Relaxed crystal structures

ScSi3N5 (P63/mmc), relaxed in r2SCAN:
{"group": "P6_3/mmc", "cell": {"a": 3.026, "c": 22.5}, "sites": [["Sc", "2a", 0, 0, 0], ["Si", "2c", "1/3", "2/3", 0.25], ["Si", "4f", "1/3", "2/3", 0.6266], ["N", "2b", 0, 0, 0.25], ["N", "4f", "1/3", "2/3", 0.1584], ["N", "4f", "1/3", "2/3", 0.5547]]}

ScSi3N5 (P21/m), relaxed in r2SCAN:
{"group": "P2_1/m", "cell": {"a": 7.24, "b": 2.972, "c": 10.172, "beta": 110.76}, "sites": [["Sc", "2e", 0.071, 0.25, 0.8913], ["Si", "2e", 0.6219, 0.25, 0.8032], ["Si", "2e", 0.8244, 0.75, 0.6254], ["Si", "2e", 0.2451, 0.75, 0.6504], ["N", "2e", 0.8157, 0.25, 0.9564], ["N", "2e", 0.0727, 0.75, 0.7289], ["N", "2e", 0.7357, 0.25, 0.6743], ["N", "2e", 0.4827, 0.75, 0.7758], ["N", "2e", 0.2224, 0.25, 0.5522]]}

ScSi3N5 (P21/m), relaxed in r2SCAN:
{"group": "P2_1/m", "cell": {"a": 7.685, "b": 2.97, "c": 34.02, "beta": 87.07}, "sites": [["Sc", "2e", 0.2157, 0.25, 0.4028], ["Sc", "2e", 0.8416, 0.75, 0.4338], ["Sc", "2e", 0.5108, 0.25, 0.4576], ["Sc", "2e", 0.1715, 0.75, 0.4844], ["Si", "2e", 0.2371, 0.25, 0.1725], ["Si", "2e", 0.2198, 0.75, 0.0191], ["Si", "2e", 0.5397, 0.75, 0.1297], ["Si", "2e", 0.9172, 0.25, 0.0621], ["Si", "2e", 0.926, 0.75, 0.1402], ["Si", "2e", 0.5307, 0.25, 0.0516], ["Si", "2e", 0.6784, 0.25, 0.3608], ["Si", "2e", 0.6769, 0.75, 0.211], ["Si", "2e", 0.9863, 0.75, 0.3211], ["Si", "2e", 0.3733, 0.25, 0.2539], ["Si", "2e", 0.3583, 0.75, 0.3322], ["Si", "2e", 0.9881, 0.25, 0.2433], ["N", "2e", 0.3451, 0.75, 0.1583], ["N", "2e", 0.1117, 0.25, 0.0334], ["N", "2e", 0.0324, 0.25, 0.1528], ["N", "2e", 0.4243, 0.75, 0.039], ["N", "2e", 0.544, 0.25, 0.1023], ["N", "2e", 0.913, 0.75, 0.0895], ["N", "2e", 0.7748, 0.75, 0.3418], ["N", "2e", 0.5684, 0.25, 0.2254], ["N", "2e", 0.4563, 0.25, 0.3483], ["N", "2e", 0.8817, 0.75, 0.2306], ["N", "2e", 1.0054, 0.25, 0.2938], ["N", "2e", 0.3688, 0.75, 0.2815], ["N", "2e", 0.743, 0.25, 0.0315], ["N", "2e", 0.7135, 0.75, 0.1603], ["N", "2e", 0.2004, 0.25, 0.2231], ["N", "2e", 0.1491, 0.75, 0.355], ["N", "2e", 0.6964, 0.25, 0.4094], ["N", "2e", 0.3409, 0.75, 0.4331], ["N", "2e", 0.0182, 0.25, 0.4556], ["N", "2e", 0.6728, 0.75, 0.4859]]}

ScSi3N5 (Pnma), relaxed in r2SCAN:
{"group": "Pnma", "cell": {"a": 13.656, "b": 2.979, "c": 10.292}, "sites": [["Sc", "4c", 0.0399, 0.25, 0.1248], ["Si", "4c", 0.8168, 0.25, 0.1108], ["Si", "4c", 0.9251, 0.75, 0.3292], ["Si", "4c", 0.124, 0.75, 0.4218], ["N", "4c", 0.9083, 0.25, 0.9996], ["N", "4c", 0.0484, 0.75, 0.2892], ["N", "4c", 0.8821, 0.25, 0.2586], ["N", "4c", 0.2482, 0.75, 0.3889], ["N", "4c", 0.1033, 0.25, 0.5093]]}

ScSi3N5 (P21/m), relaxed in r2SCAN:
{"group": "P2_1/m", "cell": {"a": 7.42, "b": 2.966, "c": 19.215, "beta": 91.67}, "sites": [["Sc", "2e", 0.9106, 0.25, 0.3681], ["Sc", "2e", 0.1688, 0.75, 0.4734], ["Si", "2e", 0.3072, 0.25, 0.3207], ["Si", "2e", 0.9983, 0.75, 0.2411], ["Si", "2e", 0.6018, 0.75, 0.2426], ["Si", "2e", 0.2315, 0.75, 0.0307], ["Si", "2e", 0.9439, 0.25, 0.1064], ["Si", "2e", 0.5441, 0.25, 0.1017], ["N", "2e", 0.2117, 0.25, 0.3994], ["N", "2e", 0.1098, 0.25, 0.2656], ["N", "2e", 0.805, 0.75, 0.2886], ["N", "2e", 0.425, 0.75, 0.3013], ["N", "2e", 0.5824, 0.25, 0.1919], ["N", "2e", 0.1234, 0.25, 0.0524], ["N", "2e", 0.4332, 0.75, 0.0776], ["N", "2e", 0.9582, 0.75, 0.1538], ["N", "2e", 0.7456, 0.25, 0.0586], ["N", "2e", 0.882, 0.75, 0.4455]]}

ScSi3N5 (Pna21), relaxed in r2SCAN:
{"group": "Pna2_1", "cell": {"a": 10.441, "b": 7.888, "c": 4.845}, "sites": [["Sc", "4a", 0.2482, 0.4185, 0.16], ["Si", "4a", 0.0486, 0.1016, 0.0781], ["Si", "4a", 0.9827, 0.2898, 0.5806], ["Si", "4a", 0.8513, 0.4101, 0.1014], ["N", "4a", -0.0025, 0.0892, 0.4226], ["N", "4a", 0.9487, 0.2537, 0.9341], ["N", "4a", 0.8537, 0.3934, 0.4491], ["N", "4a", 0.2011, 0.1465, -0.0056], ["N", "4a", 0.1188, 0.3937, 0.4773]]}

ScSi3N5 (I4/m), relaxed in r2SCAN:
{"group": "I4/m", "cell": {"a": 16.768, "c": 2.987}, "sites": [["Sc", "8h", 0.2873, 0.1752, 0], ["Si", "8h", 0.1085, 0.1762, 0], ["Si", "8h", 0.203, 0.0454, 0.5], ["Si", "8h", 0.3975, 0.0448, 0.5], ["N", "8h", 0.178, 0.2478, 0], ["N", "8h", 0.3006, 0.0732, 0.5], ["N", "8h", 0.166, 0.0886, 0], ["N", "8h", 0.0529, 0.1776, 0.5], ["N", "8h", 0.4413, 0.0827, 0]]}

ScSi3N5 (Pnma), relaxed in r2SCAN:
{"group": "Pnma", "cell": {"a": 13.869, "b": 2.984, "c": 9.671}, "sites": [["Sc", "4c", 0.0945, 0.25, 0.4576], ["Si", "4c", 0.9446, 0.25, 0.2285], ["Si", "4c", 0.1374, 0.75, 0.1887], ["Si", "4c", 0.7933, 0.75, 0.0616], ["N", "4c", 0.9432, 0.25, 0.4028], ["N", "4c", 0.1892, 0.75, 0.3478], ["N", "4c", 0.069, 0.25, 0.1885], ["N", "4c", 0.8962, 0.75, 0.1609], ["N", "4c", 0.7925, 0.25, 0.9609]]}

ScSi3N5 (Pnma), relaxed in r2SCAN:
{"group": "Pnma", "cell": {"a": 18.988, "b": 2.976, "c": 7.147}, "sites": [["Sc", "4c", 0.9415, 0.25, 0.1185], ["Si", "4c", 0.9094, 0.25, 0.7053], ["Si", "4c", 0.8137, 0.75, 0.9875], ["Si", "4c", 0.824, 0.75, 0.4208], ["N", "4c", 0.9847, 0.25, 0.8296], ["N", "4c", 0.8563, 0.75, 0.1995], ["N", "4c", 0.8457, 0.25, 0.8868], ["N", "4c", 0.8941, 0.75, 0.5793], ["N", "4c", 0.7762, 0.25, 0.4636]]}

ScSi3N5 (Pbca), relaxed in r2SCAN:
{"group": "Pbca", "cell": {"a": 5.083, "b": 9.864, "c": 15.892}, "sites": [["Sc", "8c", 0.1473, 0.0417, 0.1882], ["Si", "8c", 0.1694, 0.0832, 0.4064], ["Si", "8c", 0.1753, 0.1668, 0.9972], ["Si", "8c", 0.2209, 0.6728, 0.805], ["N", "8c", 0.0729, 0.1077, 0.7289], ["N", "8c", 0.1596, 0.5908, 0.077], ["N", "8c", 0.1611, 0.6806, 0.4793], ["N", "8c", 0.1958, 0.0808, 0.8986], ["N", "8c", 0.24, 0.6529, 0.3089]]}
